Relaxed structures from a DFT study of Gd in place of Al at the 180° domain wall on (11-20) in wurtzite AlN

They can include metastable forms and reference structures, such as a clean host or a free molecule. Learned potentials proposed many of the starting structures, and made any amorphous part.

The defect with the wall at one place (Al119GdN120), relaxed in r2SCAN+rVV10:
240
Lattice="9.9454 0 0 0 10.7515 0 -0.0003 2.6871 23.3518" pbc="T T T"
N 2.796 2.967 0.813
Al 4.71 2.978 0.819
N 7.768 2.968 0.813
Al 9.682 2.978 0.818
N 0.31 4.738 0.814
Al 2.224 4.728 0.82
N 5.281 4.739 0.815
Al 7.195 4.729 0.82
N 2.796 8.342 0.814
N 7.767 8.344 0.817
Al 4.71 8.353 0.821
Al 9.682 8.354 0.821
N 0.31 10.114 0.805
Al 2.224 10.104 0.815
N 5.281 10.115 0.812
Al 7.194 10.104 0.817
N 2.809 0.275 2.336
Al 4.697 0.272 2.336
N 7.78 0.275 2.337
Al 9.669 0.273 2.322
N 0.321 2.056 2.338
Al 2.211 2.058 2.336
N 5.294 2.056 2.342
Al 7.183 2.059 2.335
N 2.808 5.649 2.342
Al 4.697 5.647 2.339
Al 9.67 5.647 2.335
N 7.78 5.65 2.341
N 0.323 7.429 2.338
Al 2.212 7.433 2.336
N 5.294 7.431 2.343
Al 7.183 7.434 2.338
N 2.804 2.957 3.888
Al 4.701 2.958 3.891
N 7.778 2.959 3.884
Al 9.675 2.959 3.885
N 0.319 4.747 3.882
Al 2.216 4.747 3.89
N 5.291 4.749 3.89
Al 7.187 4.749 3.889
N 2.806 8.332 3.886
Al 4.702 8.333 3.892
N 7.778 8.333 3.887
Al 9.676 8.332 3.882
N 0.321 10.121 3.861
Al 2.217 10.123 3.882
N 5.292 10.123 3.886
Al 7.186 10.123 3.883
N 0.321 2.057 5.429
Al 2.219 2.058 5.437
N 5.292 2.062 5.439
Al 7.188 2.063 5.431
N 2.807 5.643 5.439
Al 4.703 5.644 5.441
N 7.778 5.645 5.436
Al 9.676 5.64 5.43
N 0.322 7.428 5.422
Al 2.219 7.434 5.434
N 5.295 7.435 5.441
Al 7.192 7.437 5.437
N 2.814 11.022 5.424
Al 4.707 11.021 5.436
N 7.777 11.024 5.427
Al 9.674 11.023 5.395
N 0.328 10.125 6.91
Al 9.678 2.948 6.98
N 2.8 2.952 6.992
Al 4.696 2.957 6.987
N 7.781 2.955 6.979
N 0.319 4.732 6.973
Al 2.216 4.742 6.986
N 5.29 4.747 6.992
Al 7.186 4.746 6.982
N 2.81 8.332 6.984
Al 4.706 8.335 6.988
N 7.787 8.336 6.984
Al 9.687 8.334 6.965
Al 2.223 10.125 6.969
N 5.302 10.124 6.987
Al 7.195 10.123 6.976
N 5.295 2.06 8.534
Al 7.178 2.06 8.523
N 2.813 5.639 8.534
Al 9.67 5.64 8.508
Al 4.697 5.653 8.542
N 7.778 5.654 8.526
N 0.332 7.389 8.485
Al 2.22 7.422 8.531
N 5.305 7.437 8.538
Al 7.19 7.439 8.533
N 2.839 11.031 8.509
Al 4.719 11.026 8.54
N 7.792 11.026 8.53
Al 9.687 11.007 8.453
N 0.316 2.06 8.559
Al 2.22 2.059 8.557
N 0.404 9.97 9.808
N 7.71 2.993 10.035
Al 9.628 3.065 10.04
Al 9.699 8.283 10.008
Al 2.285 10.072 10.012
N 2.817 2.968 10.082
Al 4.736 2.99 10.065
Al 2.227 4.733 10.071
N 0.312 4.794 10.052
N 5.273 4.765 10.081
Al 7.178 4.762 10.057
N 2.831 8.307 10.06
Al 4.735 8.343 10.078
N 7.781 8.333 10.071
N 5.318 10.12 10.083
Al 7.218 10.103 10.061
Al 2.946 2.037 11.711
N 4.875 2.073 11.712
Al 7.791 2.159 11.72
N 9.673 2.378 11.731
Al 0.406 5.676 11.721
N 2.32 5.651 11.715
Al 5.384 5.67 11.727
N 7.305 5.655 11.713
Al 2.897 7.415 11.714
N 4.814 7.432 11.723
Al 7.875 7.426 11.723
N 9.793 7.458 11.718
Gd 0.189 11.024 11.709
N 2.49 10.993 11.653
Al 5.395 11.039 11.723
N 7.404 11.038 11.73
N 2.319 2.953 13.242
Al 2.905 4.752 13.246
Al 2.941 10.112 13.238
Al 0.421 3.041 13.279
Al 5.38 2.978 13.272
N 7.255 2.995 13.293
N 4.791 4.76 13.256
Al 7.884 4.771 13.264
N 9.775 4.813 13.29
Al 0.415 8.274 13.323
N 2.314 8.329 13.255
Al 5.385 8.316 13.26
N 7.26 8.299 13.264
N 4.841 10.121 13.267
Al 7.81 10.081 13.354
N 9.657 9.958 13.553
Al 2.89 2.058 14.807
N 4.783 2.068 14.812
Al 7.87 2.069 14.817
N 9.776 2.056 14.802
N 2.322 5.637 14.813
Al 5.383 5.647 14.816
N 7.277 5.645 14.821
Al 2.901 7.433 14.817
N 4.793 7.437 14.818
Al 7.878 7.427 14.828
N 2.314 11.01 14.798
Al 5.372 11.032 14.834
Al 0.427 5.64 14.851
N 9.771 7.394 14.868
Al 0.409 10.998 14.9
N 7.253 11.041 14.857
Al 0.412 2.947 16.372
N 2.308 2.952 16.36
Al 5.387 2.957 16.364
N 7.285 2.958 16.37
Al 2.904 4.743 16.364
N 4.799 4.746 16.365
Al 7.872 4.747 16.367
N 9.77 4.731 16.381
Al 0.408 8.332 16.388
N 2.308 8.332 16.365
Al 5.386 8.335 16.366
N 7.285 8.338 16.368
Al 2.896 10.121 16.366
N 4.789 10.123 16.373
Al 7.874 10.13 16.39
N 9.769 10.123 16.445
Al 2.902 2.061 17.914
N 4.798 2.061 17.914
Al 0.415 5.64 17.923
N 2.313 5.643 17.912
Al 5.388 5.645 17.914
N 7.285 5.646 17.916
Al 2.901 7.435 17.915
N 4.798 7.436 17.914
Al 7.874 7.437 17.92
N 9.77 7.428 17.932
N 2.316 11.022 17.92
Al 5.384 11.021 17.922
N 7.278 11.024 17.933
Al 7.872 12.812 17.921
N 9.77 12.809 17.924
Al 0.42 11.023 17.959
Al 0.417 2.959 19.466
N 2.314 2.957 19.462
Al 5.39 2.958 19.462
N 7.286 2.959 19.467
Al 2.904 4.748 19.461
N 4.8 4.749 19.463
Al 7.876 4.749 19.464
N 9.772 4.747 19.471
Al 0.416 8.332 19.473
N 2.314 8.332 19.465
Al 5.389 8.333 19.463
N 7.286 8.333 19.468
Al 2.905 10.122 19.466
N 4.799 10.123 19.469
Al 7.875 10.124 19.474
N 9.772 10.121 19.492
Al 0.422 5.647 21.019
N 2.311 5.65 21.01
Al 5.394 5.647 21.015
N 7.283 5.65 21.011
Al 2.908 7.433 21.016
N 4.797 7.431 21.011
Al 7.88 7.433 21.018
N 9.769 7.429 21.018
Al 0.422 11.024 21.03
N 2.312 11.026 21.014
Al 5.394 11.023 21.019
N 7.282 11.027 21.018
Al 2.909 12.81 21.014
N 4.797 12.807 21.009
Al 7.88 12.81 21.017
N 9.77 12.807 21.012
Al 0.41 2.978 22.531
N 2.325 2.967 22.536
Al 5.381 2.977 22.532
N 7.295 2.967 22.538
Al 2.896 4.729 22.533
N 4.81 4.739 22.538
Al 7.868 4.728 22.533
N 9.782 4.739 22.539
N 2.324 8.342 22.539
N 7.295 8.342 22.54
Al 0.409 8.352 22.537
Al 5.381 8.352 22.534
Al 2.897 10.103 22.535
N 4.81 10.114 22.541
Al 7.867 10.103 22.538
N 9.781 10.113 22.547

The defect with the wall at one place (Al119GdN120), relaxed in r2SCAN+rVV10:
240
Lattice="9.9454 0 0 0 10.7515 0 -0.0003 2.6871 23.3518" pbc="T T T"
N 2.805 2.968 0.815
Al 4.719 2.978 0.821
N 7.776 2.967 0.816
Al 9.69 2.979 0.82
N 0.319 4.738 0.816
Al 2.233 4.729 0.822
N 5.29 4.74 0.817
Al 7.204 4.729 0.823
N 2.805 8.343 0.817
N 7.775 8.343 0.819
Al 4.719 8.353 0.822
Al 9.69 8.354 0.823
N 0.318 10.114 0.807
Al 2.232 10.104 0.817
N 5.29 10.115 0.814
Al 7.203 10.104 0.82
N 2.818 0.276 2.337
Al 4.706 0.273 2.336
N 7.788 0.275 2.341
Al 9.677 0.273 2.324
N 0.33 2.056 2.34
Al 2.22 2.059 2.337
N 5.303 2.057 2.345
Al 7.192 2.059 2.34
Al 4.706 5.648 2.34
N 7.789 5.65 2.345
Al 9.678 5.647 2.337
N 2.817 5.65 2.344
N 0.331 7.43 2.34
Al 2.22 7.434 2.338
N 5.303 7.431 2.345
Al 7.191 7.434 2.341
N 2.814 2.959 3.887
Al 4.71 2.959 3.893
N 7.786 2.958 3.891
Al 9.683 2.96 3.887
N 0.328 4.747 3.884
Al 2.224 4.749 3.891
N 5.3 4.749 3.892
Al 7.196 4.748 3.894
N 2.814 8.334 3.888
Al 4.711 8.333 3.893
N 7.786 8.333 3.891
Al 9.684 8.332 3.884
N 0.328 10.121 3.862
Al 2.225 10.124 3.881
N 5.3 10.123 3.886
Al 7.195 10.123 3.889
N 0.33 2.058 5.43
Al 2.228 2.061 5.434
N 5.302 2.062 5.441
Al 7.198 2.061 5.441
N 2.815 5.647 5.439
Al 4.712 5.645 5.441
N 7.787 5.643 5.443
Al 9.685 5.64 5.432
N 0.33 7.429 5.424
Al 2.226 7.437 5.436
N 5.301 7.436 5.441
Al 7.199 7.436 5.441
N 2.822 11.024 5.422
Al 4.716 11.021 5.433
N 7.784 11.023 5.435
Al 9.68 11.024 5.396
N 0.33 10.124 6.91
Al 9.688 2.947 6.982
N 2.815 2.958 6.984
Al 4.713 2.957 6.991
N 7.792 2.952 6.994
N 0.33 4.731 6.974
Al 2.228 4.747 6.987
N 5.301 4.746 6.99
Al 7.196 4.743 6.991
N 2.815 8.339 6.987
Al 4.714 8.335 6.99
N 7.792 8.332 6.991
Al 9.691 8.332 6.967
Al 2.225 10.13 6.965
N 5.311 10.124 6.982
Al 7.204 10.122 6.989
Al 2.229 2.069 8.538
N 5.317 2.068 8.543
Al 7.21 2.058 8.548
N 2.823 5.646 8.534
Al 4.716 5.647 8.539
N 7.778 5.637 8.542
Al 9.673 5.64 8.504
N 0.328 7.394 8.487
Al 2.222 7.427 8.527
N 5.307 7.437 8.537
Al 7.199 7.433 8.538
N 2.847 11.042 8.498
Al 4.728 11.032 8.521
Al 9.69 10.998 8.455
N 0.323 2.057 8.552
N 7.786 11.011 8.557
N 0.442 9.958 9.802
Al 9.684 8.274 10.032
Al 2.289 10.081 10.001
N 2.844 2.996 10.062
Al 4.719 2.979 10.083
N 7.781 2.953 10.113
Al 9.679 3.041 10.075
N 0.325 4.814 10.064
Al 2.216 4.771 10.091
N 5.309 4.76 10.099
Al 7.195 4.752 10.109
N 2.84 8.3 10.091
Al 4.715 8.316 10.095
N 7.785 8.33 10.1
N 5.259 10.121 10.088
Al 7.159 10.112 10.117
Al 7.154 2.037 11.643
N 5.225 2.073 11.642
Al 2.309 2.159 11.635
N 0.426 2.378 11.624
N 2.795 5.655 11.642
Al 4.716 5.67 11.628
N 7.779 5.651 11.64
Al 9.694 5.676 11.634
Al 2.225 7.426 11.632
N 5.286 7.432 11.633
Al 7.203 7.416 11.641
N 0.306 7.458 11.637
N 2.695 11.038 11.625
Al 4.705 11.039 11.632
Gd 9.91 11.024 11.645
N 7.611 10.993 11.702
N 2.39 2.993 13.32
Al 5.364 2.99 13.29
N 7.283 2.968 13.273
Al 0.472 3.065 13.315
Al 7.873 4.733 13.284
Al 2.922 4.762 13.298
N 4.827 4.765 13.274
N 9.787 4.795 13.303
Al 0.401 8.282 13.347
N 2.319 8.332 13.284
Al 5.365 8.344 13.277
N 7.269 8.307 13.295
Al 2.882 10.102 13.294
N 4.782 10.12 13.271
Al 7.815 10.072 13.342
N 9.696 9.971 13.546
Al 2.922 2.06 14.832
N 4.805 2.06 14.82
Al 7.88 2.058 14.797
N 9.784 2.059 14.795
Al 0.43 5.64 14.846
N 7.286 5.638 14.821
N 2.322 5.654 14.829
Al 5.402 5.653 14.813
Al 2.91 7.439 14.823
N 4.795 7.437 14.817
Al 7.88 7.422 14.824
N 2.308 11.026 14.825
Al 5.38 11.025 14.814
N 7.261 11.031 14.846
N 9.768 7.389 14.87
Al 0.413 11.007 14.902
Al 0.421 2.947 16.375
N 2.318 2.955 16.376
Al 5.404 2.956 16.367
N 7.3 2.952 16.362
Al 2.914 4.746 16.373
N 4.809 4.747 16.363
Al 7.884 4.742 16.369
N 9.781 4.732 16.382
Al 0.413 8.333 16.39
N 2.313 8.336 16.371
Al 5.394 8.335 16.367
N 7.29 8.332 16.371
Al 2.905 10.123 16.378
N 4.798 10.124 16.367
Al 7.877 10.125 16.386
N 9.772 10.124 16.445
Al 2.912 2.062 17.923
N 4.808 2.061 17.915
Al 0.424 5.64 17.925
N 2.322 5.645 17.919
Al 5.396 5.644 17.914
N 7.293 5.643 17.916
Al 2.908 7.437 17.919
N 4.805 7.435 17.915
Al 7.881 7.434 17.921
N 9.778 7.428 17.933
N 2.323 11.024 17.928
Al 5.392 11.02 17.919
N 7.286 11.022 17.93
Al 7.881 12.809 17.917
N 9.779 12.808 17.925
Al 0.426 11.022 17.96
Al 0.425 2.959 19.468
N 2.322 2.958 19.47
Al 5.399 2.958 19.463
N 7.295 2.957 19.466
Al 2.913 4.748 19.466
N 4.809 4.748 19.465
Al 7.884 4.747 19.465
N 9.781 4.746 19.473
Al 0.424 8.331 19.474
N 2.322 8.333 19.469
Al 5.397 8.332 19.464
N 7.293 8.331 19.47
Al 2.913 10.122 19.471
N 4.808 10.122 19.469
Al 7.882 10.122 19.473
N 9.779 10.12 19.494
Al 0.43 5.647 21.02
N 2.32 5.65 21.013
Al 5.403 5.647 21.016
N 7.292 5.649 21.013
Al 2.916 7.433 21.019
N 4.806 7.431 21.013
Al 7.888 7.433 21.02
N 9.777 7.429 21.02
Al 0.43 11.023 21.032
N 2.32 11.026 21.018
Al 5.402 11.023 21.019
N 7.29 11.026 21.019
Al 2.917 12.81 21.018
N 4.806 12.807 21.011
Al 7.888 12.809 21.017
N 9.778 12.806 21.014
Al 0.418 2.978 22.532
N 2.333 2.968 22.539
Al 5.39 2.977 22.534
N 7.304 2.966 22.54
Al 2.905 4.729 22.535
N 4.819 4.739 22.54
Al 7.876 4.728 22.535
N 9.79 4.738 22.542
N 2.332 8.342 22.542
N 7.304 8.341 22.542
Al 0.417 8.352 22.539
Al 5.39 8.352 22.536
Al 2.905 10.103 22.538
N 4.819 10.114 22.542
Al 7.875 10.103 22.539
N 9.789 10.112 22.548

The defect with the wall at one place (Al119GdN120), relaxed in r2SCAN+rVV10:
240
Lattice="9.9454 0 0 0 10.7515 0 -0.0003 2.6871 23.3518" pbc="T T T"
N 2.805 2.967 0.816
Al 4.719 2.978 0.823
N 7.776 2.966 0.816
Al 9.691 2.979 0.82
N 0.318 4.739 0.816
Al 2.233 4.729 0.823
N 5.291 4.74 0.818
Al 7.205 4.728 0.822
N 2.805 8.343 0.819
N 7.776 8.342 0.818
Al 4.719 8.354 0.824
Al 9.69 8.354 0.822
N 0.318 10.115 0.808
Al 2.232 10.104 0.819
N 5.29 10.116 0.815
Al 7.204 10.104 0.819
N 2.816 0.275 2.34
Al 4.704 0.273 2.338
N 7.786 0.275 2.342
Al 9.676 0.273 2.327
N 0.328 2.057 2.342
Al 2.218 2.059 2.339
N 5.301 2.057 2.346
Al 7.19 2.059 2.34
N 2.815 5.65 2.345
Al 4.705 5.648 2.341
N 7.787 5.649 2.346
Al 9.677 5.647 2.338
N 0.329 7.43 2.341
Al 2.218 7.434 2.34
N 5.301 7.432 2.347
Al 7.19 7.434 2.341
N 2.81 2.958 3.89
Al 4.707 2.958 3.895
N 7.782 2.957 3.892
Al 9.68 2.959 3.89
N 0.324 4.747 3.886
Al 2.221 4.748 3.893
N 5.296 4.749 3.893
Al 7.193 4.748 3.894
N 2.811 8.333 3.891
Al 4.707 8.333 3.894
N 7.782 8.332 3.892
Al 9.68 8.332 3.886
N 0.324 10.122 3.868
Al 2.221 10.124 3.886
N 5.296 10.123 3.888
Al 7.191 10.123 3.889
N 0.324 2.059 5.434
Al 2.222 2.06 5.438
N 5.296 2.061 5.443
Al 7.192 2.061 5.442
N 2.81 5.646 5.441
Al 4.707 5.644 5.442
N 7.782 5.644 5.443
Al 9.68 5.64 5.434
N 0.324 7.429 5.428
Al 2.221 7.436 5.439
N 5.296 7.435 5.443
Al 7.193 7.435 5.441
N 2.814 11.023 5.429
Al 4.709 11.021 5.436
N 7.779 11.023 5.435
Al 9.675 11.023 5.404
N 0.321 10.123 6.925
Al 9.679 2.949 6.987
N 2.808 2.955 6.989
Al 4.706 2.955 6.993
N 7.783 2.953 6.996
N 0.324 4.734 6.979
Al 2.222 4.745 6.989
N 5.295 4.745 6.992
Al 7.19 4.744 6.991
N 2.808 8.336 6.99
Al 4.706 8.334 6.992
N 7.784 8.333 6.99
Al 9.682 8.332 6.97
Al 2.216 10.127 6.975
N 5.3 10.124 6.985
Al 7.194 10.123 6.985
Al 2.217 2.065 8.543
N 5.304 2.064 8.546
N 2.816 5.644 8.536
Al 4.71 5.645 8.541
N 7.776 5.641 8.541
Al 9.671 5.641 8.512
N 0.322 7.402 8.495
Al 2.216 7.428 8.534
N 5.3 7.434 8.539
Al 7.193 7.434 8.538
N 2.822 11.036 8.513
Al 4.701 11.029 8.524
Al 9.683 11 8.472
N 0.312 2.058 8.555
Al 7.2 2.06 8.552
N 7.776 11.012 8.55
N 0.419 9.988 9.855
Al 9.683 8.283 10.038
Al 2.27 10.091 10.04
N 2.822 2.978 10.073
Al 4.701 2.976 10.082
N 7.776 2.955 10.114
Al 9.683 3.033 10.084
N 0.32 4.81 10.073
Al 2.216 4.764 10.09
N 5.298 4.762 10.101
Al 7.192 4.756 10.1
N 2.821 8.294 10.097
Al 4.7 8.308 10.095
N 7.776 8.335 10.096
N 5.22 10.115 10.084
Al 7.11 10.11 10.078
Al 2.272 2.138 11.666
N 5.224 2.087 11.658
Al 7.107 2.082 11.665
N 0.426 2.355 11.66
N 2.806 5.645 11.656
Al 4.701 5.649 11.659
N 7.79 5.649 11.655
Al 9.68 5.662 11.657
Al 2.212 7.434 11.659
N 5.309 7.433 11.654
Al 7.198 7.435 11.66
N 0.315 7.457 11.652
N 2.728 11.026 11.662
Al 4.68 11.025 11.663
N 7.505 11.015 11.661
Gd 9.73 11.021 11.681
N 2.817 2.999 13.227
Al 4.712 3.005 13.205
N 7.771 2.962 13.19
Al 9.693 3.059 13.215
Al 7.206 4.737 13.189
N 0.304 4.813 13.224
Al 2.221 4.753 13.2
N 5.294 4.759 13.191
N 2.823 8.296 13.195
Al 4.713 8.321 13.192
N 7.764 8.337 13.203
Al 9.696 8.285 13.249
N 5.19 10.112 13.229
Al 7.098 10.076 13.208
Al 2.299 10.071 13.268
N 0.428 9.952 13.451
Al 7.873 2.023 14.824
N 9.8 2.04 14.816
N 4.838 2.073 14.834
N 7.301 5.641 14.835
N 2.337 5.655 14.849
Al 5.392 5.66 14.841
Al 2.915 7.411 14.848
N 4.831 7.426 14.843
N 7.277 11.015 14.828
Al 2.926 2.068 14.853
Al 0.422 5.669 14.873
Al 7.856 7.407 14.852
N 9.758 7.396 14.883
Al 0.48 11.03 14.926
Al 5.354 11.047 14.858
N 2.396 11.056 14.876
Al 0.432 2.952 16.362
N 2.323 2.966 16.377
Al 5.418 2.962 16.365
N 7.308 2.951 16.36
Al 2.923 4.748 16.37
N 4.813 4.743 16.369
Al 7.894 4.739 16.36
N 9.783 4.731 16.378
Al 0.427 8.341 16.369
N 2.322 8.342 16.366
Al 5.408 8.335 16.37
N 7.293 8.338 16.374
Al 2.935 10.124 16.393
N 4.816 10.118 16.39
Al 7.887 10.124 16.362
N 9.778 10.126 16.418
Al 2.919 2.062 17.922
N 4.817 2.062 17.915
Al 0.43 5.643 17.923
N 2.328 5.647 17.919
Al 5.405 5.646 17.918
N 7.302 5.643 17.912
Al 2.914 7.438 17.919
N 4.811 7.435 17.918
Al 7.893 7.435 17.92
N 9.789 7.434 17.923
N 2.329 11.024 17.934
Al 5.409 11.023 17.93
N 7.302 11.022 17.92
Al 7.894 12.81 17.917
N 9.79 12.811 17.919
Al 0.431 11.022 17.95
Al 0.432 2.959 19.464
N 2.329 2.96 19.469
Al 5.405 2.958 19.463
N 7.302 2.957 19.463
Al 2.918 4.75 19.465
N 4.815 4.749 19.466
Al 7.89 4.748 19.462
N 9.787 4.748 19.469
Al 0.431 8.332 19.469
N 2.328 8.334 19.469
Al 5.403 8.332 19.465
N 7.3 8.332 19.467
Al 2.92 10.124 19.475
N 4.816 10.124 19.474
Al 7.89 10.123 19.467
N 9.785 10.121 19.486
Al 0.434 5.648 21.019
Al 5.407 5.648 21.017
N 7.296 5.649 21.011
N 2.324 5.65 21.013
Al 2.921 7.434 21.019
N 4.81 7.431 21.014
Al 7.893 7.433 21.018
N 9.782 7.43 21.016
Al 0.434 11.024 21.028
N 2.324 11.027 21.02
Al 5.408 11.024 21.022
N 7.296 11.026 21.015
Al 2.921 12.811 21.019
N 4.811 12.808 21.012
Al 7.893 12.81 21.016
N 9.783 12.808 21.011
Al 0.421 2.979 22.532
N 2.335 2.968 22.54
Al 5.393 2.978 22.535
N 7.307 2.966 22.539
Al 2.907 4.729 22.536
N 4.821 4.74 22.541
Al 7.878 4.728 22.535
N 9.793 4.739 22.541
N 2.335 8.342 22.542
N 7.306 8.341 22.542
Al 0.42 8.353 22.537
Al 5.392 8.353 22.537
Al 2.907 10.103 22.54
N 4.821 10.115 22.544
Al 7.878 10.103 22.537
N 9.792 10.114 22.546

The defect with the wall at one place (Al119GdN120), relaxed in r2SCAN+rVV10:
240
Lattice="9.9454 0 0 0 10.7515 0 -0.0003 2.6871 23.3518" pbc="T T T"
N 2.804 2.967 0.815
Al 4.718 2.978 0.822
N 7.775 2.967 0.816
Al 9.69 2.979 0.82
N 0.317 4.74 0.816
Al 2.232 4.729 0.822
N 5.289 4.74 0.817
Al 7.203 4.729 0.822
N 2.804 8.343 0.818
N 7.775 8.343 0.818
Al 4.718 8.354 0.823
Al 9.689 8.354 0.822
N 0.317 10.115 0.808
Al 2.232 10.105 0.818
N 5.289 10.116 0.814
Al 7.202 10.104 0.82
N 2.815 0.275 2.339
Al 4.704 0.273 2.337
N 7.786 0.275 2.341
Al 9.675 0.273 2.327
N 0.328 2.057 2.342
Al 2.218 2.059 2.338
N 5.3 2.057 2.345
Al 7.19 2.059 2.34
N 2.815 5.65 2.345
Al 4.704 5.648 2.341
N 7.787 5.65 2.346
Al 9.677 5.648 2.338
N 0.328 7.431 2.341
Al 2.218 7.434 2.34
N 5.301 7.432 2.346
Al 7.19 7.434 2.341
N 2.811 2.958 3.889
Al 4.707 2.959 3.894
N 7.783 2.958 3.892
Al 9.68 2.96 3.889
N 0.325 4.748 3.887
Al 2.221 4.749 3.893
N 5.297 4.749 3.893
Al 7.193 4.749 3.895
N 2.811 8.333 3.891
Al 4.707 8.333 3.895
N 7.783 8.333 3.892
Al 9.68 8.333 3.886
N 0.325 10.122 3.868
Al 2.221 10.124 3.885
N 5.297 10.124 3.887
Al 7.192 10.123 3.889
N 0.325 2.059 5.434
Al 2.223 2.06 5.437
N 5.297 2.061 5.443
Al 7.193 2.062 5.442
N 2.811 5.646 5.441
Al 4.708 5.645 5.443
N 7.783 5.644 5.444
Al 9.682 5.641 5.435
N 0.326 7.43 5.428
Al 2.222 7.437 5.439
N 5.297 7.436 5.444
Al 7.194 7.436 5.442
N 2.815 11.023 5.429
Al 4.71 11.021 5.435
N 7.78 11.024 5.435
Al 9.676 11.024 5.404
N 0.323 10.124 6.923
N 2.81 2.956 6.988
Al 4.708 2.956 6.994
N 7.785 2.954 6.996
Al 9.681 2.95 6.987
N 0.325 4.735 6.98
Al 2.224 4.747 6.99
N 5.297 4.746 6.993
Al 7.192 4.745 6.992
N 2.81 8.337 6.992
Al 4.708 8.335 6.994
N 7.786 8.334 6.991
Al 9.685 8.333 6.972
Al 2.219 10.128 6.974
N 5.302 10.125 6.985
Al 7.196 10.124 6.986
Al 2.219 2.066 8.542
N 5.307 2.066 8.547
N 2.819 5.644 8.537
Al 4.712 5.646 8.543
N 7.778 5.643 8.543
Al 9.674 5.642 8.514
N 0.325 7.402 8.497
Al 2.219 7.428 8.535
N 5.303 7.435 8.541
Al 7.196 7.436 8.54
N 2.825 11.037 8.511
Al 4.704 11.031 8.523
Al 9.686 11.001 8.469
N 0.314 2.06 8.555
Al 7.203 2.062 8.552
N 7.779 11.014 8.551
N 0.426 9.986 9.848
Al 9.688 8.282 10.042
Al 2.278 10.091 10.039
N 2.825 2.98 10.072
Al 4.704 2.976 10.084
N 7.779 2.96 10.113
Al 9.687 3.034 10.086
N 0.323 4.812 10.076
Al 2.22 4.766 10.093
N 5.302 4.762 10.102
Al 7.197 4.76 10.105
N 2.825 8.294 10.099
Al 4.704 8.307 10.1
N 7.78 8.339 10.098
N 5.223 10.114 10.082
Al 7.113 10.114 10.082
Al 2.277 2.137 11.658
N 5.223 2.091 11.66
Al 7.113 2.088 11.659
N 0.425 2.352 11.66
N 2.806 5.641 11.66
Al 4.708 5.647 11.659
N 7.79 5.649 11.662
Al 9.688 5.664 11.66
Al 2.22 7.437 11.661
N 5.307 7.438 11.661
Al 7.204 7.443 11.66
N 0.316 7.469 11.664
N 2.729 11.019 11.663
Al 4.693 11.021 11.66
N 7.509 11.019 11.662
Gd 9.739 11.011 11.671
N 2.829 2.986 13.246
Al 4.702 2.978 13.238
N 7.786 2.961 13.205
Al 9.684 3.035 13.237
N 0.328 4.806 13.242
Al 2.217 4.765 13.23
N 5.306 4.757 13.214
Al 7.193 4.755 13.219
N 2.829 8.297 13.223
Al 4.702 8.309 13.226
N 7.785 8.341 13.223
N 5.23 10.109 13.238
Al 7.112 10.11 13.247
Al 9.685 8.284 13.289
Al 2.278 10.088 13.293
N 0.438 9.977 13.492
Al 7.22 2.038 14.742
N 0.307 2.053 14.743
Al 2.23 2.051 14.749
N 5.308 2.057 14.746
N 7.767 5.645 14.76
N 2.814 5.653 14.76
Al 4.724 5.663 14.75
Al 9.68 5.656 14.78
N 0.314 7.388 14.806
Al 2.226 7.408 14.762
N 5.296 7.424 14.757
Al 7.204 7.411 14.754
N 7.777 11.016 14.753
Al 9.705 11.023 14.835
N 2.829 11.056 14.785
Al 4.72 11.053 14.77
Al 0.414 2.971 16.396
N 2.325 2.966 16.388
Al 5.4 2.972 16.387
N 7.313 2.955 16.385
Al 2.909 4.726 16.39
N 4.825 4.734 16.384
Al 7.867 4.721 16.398
N 9.78 4.726 16.401
Al 5.391 8.348 16.393
N 7.304 8.334 16.389
Al 0.418 8.358 16.407
N 2.334 8.352 16.388
Al 2.914 10.111 16.405
N 4.83 10.114 16.396
Al 7.86 10.099 16.408
N 9.765 10.112 16.455
Al 2.916 2.061 17.912
Al 0.431 5.644 17.915
N 2.322 5.649 17.913
Al 5.402 5.645 17.912
N 7.291 5.647 17.919
Al 2.915 7.436 17.912
N 4.805 7.43 17.916
Al 7.892 7.431 17.915
N 9.782 7.427 17.927
Al 0.431 11.023 17.946
N 2.322 11.027 17.928
Al 5.402 11.024 17.922
N 7.287 11.026 17.929
N 4.807 12.809 17.913
Al 7.891 12.807 17.916
N 9.78 12.805 17.924
Al 0.429 2.959 19.467
N 2.326 2.958 19.464
Al 5.401 2.958 19.462
N 7.297 2.956 19.465
Al 2.914 4.749 19.463
N 4.811 4.749 19.464
Al 7.888 4.747 19.466
N 9.785 4.748 19.468
Al 0.428 8.332 19.472
N 2.325 8.332 19.466
Al 5.401 8.332 19.464
N 7.298 8.331 19.466
Al 2.915 10.122 19.472
N 4.811 10.123 19.47
Al 7.887 10.121 19.472
N 9.783 10.122 19.487
Al 0.431 5.647 21.018
N 2.321 5.65 21.011
Al 5.404 5.646 21.015
N 7.293 5.649 21.012
Al 2.918 7.434 21.017
N 4.808 7.431 21.012
Al 7.89 7.433 21.018
N 9.779 7.43 21.017
Al 0.432 11.023 21.028
N 2.321 11.026 21.017
Al 5.404 11.022 21.02
N 7.293 11.025 21.017
Al 2.918 12.81 21.015
N 4.808 12.807 21.01
Al 7.89 12.809 21.017
N 9.78 12.807 21.012
Al 0.419 2.979 22.532
N 2.333 2.967 22.538
Al 5.39 2.977 22.534
N 7.304 2.966 22.54
Al 2.905 4.729 22.534
N 4.819 4.74 22.54
Al 7.876 4.728 22.535
N 9.791 4.739 22.541
N 2.333 8.341 22.541
N 7.304 8.341 22.541
Al 0.418 8.353 22.537
Al 5.39 8.352 22.536
Al 2.905 10.103 22.538
N 4.819 10.114 22.543
Al 7.876 10.103 22.538
N 9.79 10.113 22.547
